Relaxed structures: I-42d CuGaSe2(110) on I-42d ZnGeP2(110)

1 cell of CuGaSe2(110) on 1 of ZnGeP2(110), with [1-11] along [1-11]; the film is strained by −2.9% and −3.2% in the plane and +2.7% along its normal. The learned potential PET-MAD placed the film on the substrate, for up to three pairs of terminations. DFT then relaxed up to 6 Å on each side of the interface, with the rest of the substrate held and the rest of the film rigid, and the same atoms of each slab alone.

The interface (12 Cu, 12 Ga, 12 Ge, 24 P, 24 Se and 12 Zn atoms), relaxed in r2SCAN+rVV10:
96
Lattice="6.5786 0 0 -2.093 6.2368 0 0 0 60.48" pbc="T T F"
P 3.183 2.4 7.151
P -1.108 5.587 7.388
Ge 3.02 0.316 7.875
Zn 5.2 3.268 7.855
Zn 2.287 3.079 9.287
Ge 6.547 0.007 9.378
P 0.045 2.339 9.438
P 2.269 5.442 9.38
P 3.331 2.358 11.321
Ge -1.044 3.129 11.334
P -1.039 5.459 11.312
Zn 1.181 6.234 11.341
Zn 0 0 13.247
P 0.047 2.352 13.231
Ge 2.243 3.118 13.247
P 2.271 5.444 13.263
Ge 3.289 0 15.168
P 3.317 2.326 15.152
Zn -1.046 3.118 15.168
P -1 5.47 15.184
Ge 0 0 17.088
P 0.028 2.326 17.104
Zn 2.243 3.118 17.088
P 2.29 5.47 17.072
Zn 3.289 0 19.009
P 3.336 2.352 19.025
Ge -1.046 3.118 19.009
P -1.018 5.444 18.993
Zn 0 0 20.929
P 0.047 2.352 20.913
Ge 2.243 3.118 20.929
P 2.271 5.444 20.946
Ge 3.289 0 22.85
P 3.317 2.326 22.834
Zn -1.046 3.118 22.85
P -1 5.47 22.866
P 2.288 5.466 24.75
P 0.024 2.324 24.784
Zn 2.237 3.116 24.767
Ge 4.481 6.235 24.764
P 3.337 2.342 26.701
Ge -1.043 3.108 26.702
P -1.012 5.438 26.663
Zn 1.19 6.236 26.677
Zn 6.511 0.045 28.522
Ge 2.166 3.152 28.537
P -0.01 2.373 28.649
P 2.245 5.45 28.611
Cu 5.532 3.067 30.465
Ga 1.185 6.211 30.514
Se 3.241 2.389 30.589
Se -1.102 5.468 30.636
Ga 6.474 0.05 32.63
Se -0.094 2.428 32.596
Cu 2.176 3.126 32.577
Se 2.137 5.5 32.619
Cu 3.221 0.024 34.63
Se 3.175 2.388 34.619
Ga 5.431 3.16 34.635
Se -1.125 5.544 34.649
Se 2.151 5.535 36.649
Cu 6.495 0.02 36.657
Se -0.115 2.382 36.668
Ga 2.142 3.152 36.658
Ga 3.188 0.034 38.69
Se 3.199 2.418 38.699
Cu 5.452 3.14 38.687
Se -1.163 5.502 38.679
Ga 6.478 0.033 40.72
Se -0.092 2.417 40.711
Cu 2.159 3.138 40.718
Se 2.127 5.5 40.73
Cu 3.209 0.022 42.749
Se 3.173 2.383 42.741
Ga 5.431 3.152 42.751
Se -1.136 5.536 42.76
Cu 6.495 0.02 44.779
Se -0.115 2.382 44.791
Ga 2.142 3.152 44.781
Se 2.151 5.535 44.772
Ga 3.188 0.034 46.813
Se 3.199 2.418 46.822
Cu 5.452 3.14 46.81
Se -1.163 5.502 46.802
Ga 6.493 0.051 48.828
Se -0.123 2.431 48.833
Cu 2.137 3.149 48.816
Se 2.134 5.521 48.886
Se 3.114 2.298 50.826
Se -1.068 5.542 50.818
Ga 5.338 3.153 50.869
Cu 1.312 6.087 51.125
Cu 6.062 0.233 52.281
Ga 1.793 3.572 52.343
Se -0.236 2.495 52.936
Se 2.106 5.611 53.33

The strained slab of I-42d CuGaSe2(110) alone (12 Cu, 12 Ga and 24 Se atoms), relaxed in r2SCAN+rVV10:
48
Lattice="6.5786 0 0 -2.093 6.2368 0 0 0 38.4" pbc="T T F"
Se 3.177 2.49 7.588
Se -1.261 5.612 7.997
Ga 2.857 0.461 8.6
Cu 5.023 3.355 8.649
Cu 2.358 2.962 9.779
Ga 6.396 0.027 10.063
Se -0.018 2.423 10.115
Se 2.076 5.401 10.108
Se 3.18 2.406 12.04
Cu 3.192 0.032 12.107
Ga 5.447 3.173 12.109
Se -1.163 5.556 12.103
Cu 6.495 0.02 14.12
Se -0.115 2.382 14.131
Ga 2.142 3.152 14.121
Se 2.151 5.535 14.112
Se -1.163 5.502 16.142
Ga 3.188 0.034 16.153
Se 3.199 2.418 16.162
Cu 5.452 3.14 16.15
Ga 6.478 0.033 18.183
Se -0.092 2.417 18.174
Cu 2.159 3.138 18.181
Se 2.127 5.5 18.193
Cu 3.209 0.022 20.212
Se 3.173 2.383 20.204
Ga 5.431 3.152 20.214
Se -1.136 5.536 20.223
Cu 6.495 0.02 22.242
Ga 2.142 3.152 22.244
Se 2.151 5.535 22.235
Se -0.115 2.382 22.254
Ga 3.188 0.034 24.276
Se 3.199 2.418 24.285
Cu 5.452 3.14 24.273
Se -1.163 5.502 24.265
Ga 6.493 0.051 26.291
Se -0.123 2.431 26.296
Cu 2.137 3.149 26.279
Se 2.134 5.521 26.35
Se 3.114 2.298 28.289
Ga 5.338 3.153 28.332
Se -1.068 5.542 28.281
Cu 1.312 6.087 28.588
Cu 6.062 0.233 29.744
Ga 1.793 3.572 29.806
Se -0.236 2.495 30.399
Se 2.106 5.611 30.792
